Relaxed crystal structures

BiI (C2/m), relaxed in r2SCAN+D3:
{"group": "C2/m", "cell": {"a": 14.858, "b": 4.37, "c": 10.625, "beta": 108.37}, "sites": [["Bi", "4i", 0.1776, 0, 0.49], ["Bi", "4i", 0.2061, 0, 0.7881], ["I", "4i", 0.1366, 0, 0.1198], ["I", "4i", 0.4507, 0, 0.2746]]}

BiTeBr (P3m1), relaxed in r2SCAN+D3:
{"group": "P3m1", "cell": {"a": 4.288, "c": 6.635}, "sites": [["Bi", "1a", 0, 0, 0], ["Te", "1c", "2/3", "1/3", 0.739], ["Br", "1b", "1/3", "2/3", 0.2819]]}

BiTeCl (P63mc), relaxed in r2SCAN+D3:
{"group": "P6_3mc", "cell": {"a": 4.261, "c": 12.643}, "sites": [["Bi", "2b", "1/3", "2/3", 0.25], ["Te", "2b", "2/3", "1/3", 0.1124], ["Cl", "2a", 0, 0, 0.382]]}

Bi3Te3BrCl2 (P31m), relaxed in r2SCAN+D3:
{"group": "P31m", "cell": {"a": 7.39, "c": 6.468}, "sites": [["Bi", "3c", 0.3349, 0, 0], ["Te", "3c", 0.667, 0, 0.7309], ["Br", "1a", 0, 0, 0.2877], ["Cl", "2b", "1/3", "2/3", 0.2601]]}

BiSeI (Pnma), relaxed in r2SCAN+D3:
{"group": "Pnma", "cell": {"a": 8.817, "b": 4.228, "c": 10.7}, "sites": [["Bi", "4c", 0.1236, 0.25, 0.1288], ["Se", "4c", 0.8312, 0.25, 0.0477], ["I", "4c", 0.5157, 0.25, 0.8258]]}

Bi2Te2BrCl (Pm), relaxed in r2SCAN+D3:
{"group": "Pm", "cell": {"a": 7.396, "b": 4.273, "c": 6.505, "beta": 89.78}, "sites": [["Bi", "1a", 0, 0, 0], ["Bi", "1b", 0.505, 0.5, -0.0093], ["Te", "1a", 0.6735, 0, 0.724], ["Te", "1b", 0.1666, 0.5, 0.7322], ["Br", "1a", 0.3389, 0, 0.2802], ["Cl", "1b", 0.8315, 0.5, 0.2558]]}
